Relaxed surfaces of LaZn3Ni2 (Pnma)

Miller indices refer to the conventional cell with roughly a = 12.5 Å, b = 5.0 Å, c = 6.4 Å. A slab's termination, or an adsorbate's site, needn't be the most stable one. Unless it was free, the lattice is the bulk crystal's, which may come from another functional.

A (101) slab (8 La, 16 Ni and 24 Zn atoms), relaxed in r2SCAN:
48
Lattice="5.0153 0 0 0 14.1466 0 0 0 26.0027" pbc="T T F"
La 1.254 5.78 8.083
Zn 3.761 7.706 8.092
Ni 1.254 8.456 8.398
Zn 0.032 13.78 8.465
Zn 2.475 13.78 8.465
La 3.761 10.708 8.909
Ni 1.254 1.668 9.126
Zn 3.761 1.449 9.649
Ni 3.761 5.667 9.628
Ni 1.254 12.195 9.831
Zn 2.517 3.584 10.051
Zn 5.006 3.584 10.051
Zn 2.51 7.625 10.433
Zn 5.013 7.625 10.433
Ni 3.761 13.14 10.416
Zn 1.254 9.83 10.496
Ni 1.254 5.587 10.84
La 1.254 0.529 11.523
Ni 3.761 9.399 11.521
Zn 0.001 11.631 11.89
Zn 2.507 11.631 11.89
Ni 3.761 2.414 11.969
Zn 1.254 3.591 12.277
La 3.761 5.446 12.579
La 1.254 8.568 13.424
Zn 3.761 10.423 13.726
Ni 1.254 11.6 14.033
Zn 2.509 2.382 14.112
Zn 5.014 2.382 14.112
Ni 1.254 4.614 14.481
La 3.761 13.484 14.48
Ni 3.761 8.427 15.163
Zn 3.761 4.184 15.507
Ni 1.254 0.874 15.587
Zn 0.003 6.389 15.57
Zn 2.505 6.389 15.57
Zn 0.009 10.429 15.951
Zn 2.498 10.429 15.951
Ni 3.761 1.819 16.172
Ni 1.254 8.347 16.375
Zn 1.254 12.565 16.354
Ni 3.761 12.346 16.877
La 1.254 3.306 17.094
Zn 2.54 0.233 17.537
Zn 4.983 0.233 17.537
Ni 3.761 5.557 17.605
Zn 1.254 6.308 17.911
La 3.761 8.234 17.92

A (001) slab (8 La, 16 Ni and 24 Zn atoms), relaxed in r2SCAN:
48
Lattice="5.0153 0 0 0 12.668 0 0 0 29.197" pbc="T T F"
La 3.761 5.117 8.088
Zn 0.039 8.03 8.846
Zn 2.469 8.03 8.846
Zn 1.254 3.457 9.017
Ni 1.254 5.988 9.34
Ni 3.761 2.957 9.589
Ni 1.254 9.626 10.302
Ni 3.761 6.685 10.447
Zn 3.761 9.242 10.616
Zn 0.002 4.674 11.007
Zn 2.506 4.674 11.007
La 1.254 1.128 11.052
La 1.254 7.568 11.982
Zn 2.52 10.926 11.99
Zn 5.002 10.926 11.99
Zn 3.761 2.715 12.052
Ni 3.761 0.294 12.566
Ni 1.254 3.566 12.776
Ni 3.761 8.967 13.121
Ni 1.254 12.41 13.515
Zn 1.254 10.006 14.006
Zn 2.512 1.762 14.119
Zn 5.011 1.762 14.119
La 3.761 5.187 14.101
Zn 2.512 8.096 15.078
Zn 5.011 8.096 15.078
La 3.761 11.521 15.096
Zn 1.254 3.672 15.191
Ni 1.254 6.076 15.682
Ni 3.761 2.633 16.076
Ni 1.254 9.9 16.421
Ni 3.761 6.628 16.631
Zn 3.761 9.049 17.145
La 1.254 1.234 17.215
Zn 2.52 4.592 17.207
Zn 5.002 4.592 17.207
La 1.254 7.462 18.145
Zn 0.002 11.008 18.189
Zn 2.506 11.008 18.189
Zn 3.761 2.908 18.581
Ni 3.761 0.351 18.75
Ni 1.254 3.292 18.895
Ni 3.761 9.291 19.608
Ni 1.254 12.322 19.857
Zn 1.254 9.791 20.18
Zn 0.039 1.696 20.351
Zn 2.469 1.696 20.351
La 3.761 11.451 21.109

A (100) slab (4 La, 8 Ni and 12 Zn atoms), relaxed in r2SCAN:
24
Lattice="5.0153 0 0 0 6.2968 0 0 0 27.4079" pbc="T T F"
Zn 3.761 5.338 7.789
Zn 2.523 1.094 8.873
Zn 5 1.094 8.873
Ni 3.761 3.239 8.949
La 1.254 4.101 9.488
Ni 3.761 5.495 10.159
Ni 1.254 0.53 10.822
La 3.761 2.053 11.75
Zn 2.516 5.253 12.263
Zn 5.007 5.253 12.263
Zn 1.254 0.947 13.249
Ni 1.254 3.375 13.26
Ni 3.761 0.226 14.148
Zn 3.761 4.095 14.159
Zn 0.008 2.105 15.145
Zn 2.499 2.105 15.145
La 1.254 5.201 15.658
Ni 3.761 3.678 16.586
Ni 1.254 2.346 17.249
La 3.761 0.953 17.92
Ni 1.254 0.09 18.459
Zn 0.016 4.243 18.535
Zn 2.492 4.243 18.535
Zn 1.254 2.19 19.619

A (201) slab (12 La, 24 Ni and 36 Zn atoms), relaxed in r2SCAN:
72
Lattice="5.0153 0 0 0 17.8626 0 0 0 29.3851" pbc="T T F"
Zn 0.004 3.184 8.229
Zn 2.504 3.184 8.229
Zn 3.761 0.952 8.463
Zn 0.033 16.692 8.476
Zn 2.475 16.692 8.476
Ni 1.254 1.065 8.744
Ni 1.254 5.064 9.348
La 3.761 13.377 9.584
Zn 3.761 10.229 9.783
Ni 1.254 11.033 9.874
Ni 1.254 15.256 10.071
La 1.254 8.231 10.283
Ni 3.761 15.839 10.282
La 3.761 5.194 10.442
Ni 3.761 2.156 10.537
Zn 1.254 2.955 10.495
La 1.254 17.859 11.212
Zn 1.254 12.971 11.369
Ni 3.761 8.653 11.743
Ni 1.254 4.956 11.971
Zn 2.51 10.815 12.043
Zn 5.013 10.815 12.043
Zn 2.511 15.045 12.201
Zn 5.012 15.045 12.201
Ni 3.761 12.847 12.525
Zn 2.518 2.682 12.684
Zn 5.005 2.682 12.684
Zn 0.005 6.895 12.954
Zn 2.503 6.895 12.954
Ni 1.254 9.048 13.095
Zn 3.761 4.764 13.471
Ni 1.254 15.719 14.197
La 3.761 17.785 14.201
Zn 3.761 14.583 14.317
Ni 1.254 1.525 14.468
La 1.254 12.724 14.603
La 3.761 9.472 14.782
Ni 3.761 2.809 14.917
Zn 1.254 7.614 15.068
La 1.254 4.412 15.184
Ni 3.761 6.477 15.189
Zn 1.254 17.433 15.915
Ni 3.761 13.148 16.29
Zn 2.512 15.302 16.431
Zn 5.011 15.302 16.431
Zn 0.01 1.652 16.701
Zn 2.497 1.652 16.701
Ni 1.254 9.35 16.86
Zn 0.003 7.152 17.184
Zn 2.504 7.152 17.184
Zn 0.002 11.382 17.343
Zn 2.505 11.382 17.343
Ni 3.761 17.241 17.414
Ni 1.254 13.544 17.642
Zn 3.761 9.226 18.016
La 3.761 4.337 18.173
Ni 1.254 2.178 18.849
Zn 3.761 1.379 18.89
La 1.254 17.002 18.943
Ni 1.254 6.358 19.103
La 3.761 13.966 19.102
Ni 3.761 6.941 19.314
Ni 3.761 11.164 19.511
Zn 1.254 11.968 19.602
La 1.254 8.82 19.801
Ni 3.761 17.133 20.037
Ni 3.761 3.269 20.641
Zn 1.254 3.382 20.922
Zn 2.541 5.505 20.909
Zn 4.982 5.505 20.909
Zn 2.512 1.15 21.156
Zn 5.011 1.15 21.156

A (101) slab (8 La, 16 Ni and 24 Zn atoms), relaxed in RPBE:
48
Lattice="5.14 0 0 0 14.4795 0 0 0 26.1551" pbc="T T F"
Zn 3.855 7.883 8.039
La 1.285 5.941 8.101
Ni 1.285 8.663 8.393
Zn 0.032 14.03 8.418
Zn 2.538 14.03 8.418
Ni 1.285 1.671 9.032
La 3.855 10.924 8.996
Zn 3.855 1.437 9.621
Ni 3.855 5.779 9.619
Ni 1.285 12.438 9.863
Zn 2.576 3.638 10.008
Zn 5.134 3.638 10.008
Ni 3.855 13.421 10.444
Zn 2.575 7.768 10.492
Zn 5.135 7.768 10.492
Zn 1.285 10.031 10.568
Ni 1.285 5.682 10.881
La 1.285 0.512 11.488
Ni 3.855 9.594 11.596
Ni 3.855 2.428 11.985
Zn 0 11.908 11.983
Zn 2.57 11.908 11.983
Zn 1.285 3.614 12.302
La 3.855 5.48 12.606
La 1.285 8.773 13.549
Zn 3.855 10.639 13.854
Zn 0 2.345 14.172
Zn 2.57 2.345 14.172
Ni 1.285 11.825 14.17
Ni 1.285 4.659 14.559
La 3.855 13.741 14.667
Ni 3.855 8.571 15.274
Zn 3.855 4.221 15.587
Ni 1.285 0.832 15.711
Zn 0.005 6.485 15.663
Zn 2.565 6.485 15.663
Zn 0.006 10.615 16.147
Zn 2.564 10.615 16.147
Ni 3.855 1.815 16.292
Ni 1.285 8.474 16.536
Zn 1.285 12.815 16.535
Ni 3.855 12.582 17.123
La 1.285 3.329 17.159
Zn 2.602 0.222 17.737
Zn 5.108 0.222 17.737
Ni 3.855 5.59 17.762
Zn 1.285 6.37 18.116
La 3.855 8.311 18.054

A (101) slab with N added as an adsorbate (8 La, 1 N, 16 Ni and 24 Zn atoms), relaxed in RPBE with the first 31 atoms held:
49
Lattice="5.14 0 0 0 14.4795 0 0 0 26.1551" pbc="T T F"
Zn 3.855 7.883 6.789
La 1.285 5.941 6.851
Ni 1.285 8.663 7.143
Zn 0.032 14.03 7.168
Zn 2.538 14.03 7.168
La 3.855 10.924 7.746
Ni 1.285 1.671 7.782
Zn 3.855 1.437 8.371
Ni 3.855 5.779 8.369
Ni 1.285 12.438 8.613
Zn 2.576 3.638 8.758
Zn 5.134 3.638 8.758
Zn 2.575 7.768 9.242
Zn 5.135 7.768 9.242
Ni 3.855 13.421 9.194
Zn 1.285 10.031 9.318
Ni 1.285 5.682 9.631
La 1.285 0.512 10.238
Ni 3.855 9.594 10.346
Ni 3.855 2.428 10.735
Zn 0 11.908 10.733
Zn 2.57 11.908 10.733
Zn 1.285 3.614 11.052
La 3.855 5.48 11.356
La 1.285 8.773 12.299
Zn 3.855 10.639 12.604
Zn 0 2.345 12.922
Zn 2.57 2.345 12.922
Ni 1.285 11.825 12.92
Ni 1.285 4.659 13.309
La 3.855 13.741 13.417
Ni 3.854 8.591 14.067
Zn 3.855 4.279 14.188
Ni 1.287 0.806 14.412
Zn 2.575 6.486 14.476
Zn 5.139 6.486 14.481
Zn 0.007 10.63 14.892
Zn 2.568 10.633 14.895
Ni 3.854 1.969 15.233
Ni 1.293 8.51 15.259
Zn 1.285 12.819 15.255
Ni 3.855 12.575 15.878
La 1.283 3.42 16.05
N 3.854 3.578 16.244
Zn 2.599 0.206 16.435
Zn 5.11 0.206 16.434
Ni 3.849 5.416 16.521
La 3.859 8.372 16.822
Zn 1.298 6.498 16.895

A (101) slab with N added as an adsorbate (8 La, 1 N, 16 Ni and 24 Zn atoms), relaxed in RPBE with the first 31 atoms held:
49
Lattice="5.14 0 0 0 14.4795 0 0 0 26.1551" pbc="T T F"
Zn 3.855 7.883 6.789
La 1.285 5.941 6.851
Ni 1.285 8.663 7.143
Zn 0.032 14.03 7.168
Zn 2.538 14.03 7.168
La 3.855 10.924 7.746
Ni 1.285 1.671 7.782
Zn 3.855 1.437 8.371
Ni 3.855 5.779 8.369
Ni 1.285 12.438 8.613
Zn 2.576 3.638 8.758
Zn 5.134 3.638 8.758
Zn 2.575 7.768 9.242
Zn 5.135 7.768 9.242
Ni 3.855 13.421 9.194
Zn 1.285 10.031 9.318
Ni 1.285 5.682 9.631
La 1.285 0.512 10.238
Ni 3.855 9.594 10.346
Ni 3.855 2.428 10.735
Zn 0 11.908 10.733
Zn 2.57 11.908 10.733
Zn 1.285 3.614 11.052
La 3.855 5.48 11.356
La 1.285 8.773 12.299
Zn 3.855 10.639 12.604
Zn 0 2.345 12.922
Zn 2.57 2.345 12.922
Ni 1.285 11.825 12.92
Ni 1.285 4.659 13.309
La 3.855 13.741 13.417
Ni 3.847 8.574 14.019
Zn 3.817 4.201 14.354
Zn 5.127 6.487 14.404
Ni 1.287 0.821 14.461
Zn 2.546 6.487 14.455
Zn 0.01 10.604 14.874
Zn 2.548 10.597 14.884
Ni 3.864 1.721 14.983
Zn 1.285 12.797 15.273
Ni 1.266 8.474 15.354
Ni 3.852 12.54 15.864
La 1.238 3.362 16.177
Zn 2.604 0.174 16.476
Zn 5.108 0.166 16.473
Ni 3.818 5.532 16.56
La 3.853 8.395 16.8
Zn 1.378 6.42 16.884
N 0.148 4.933 17.322
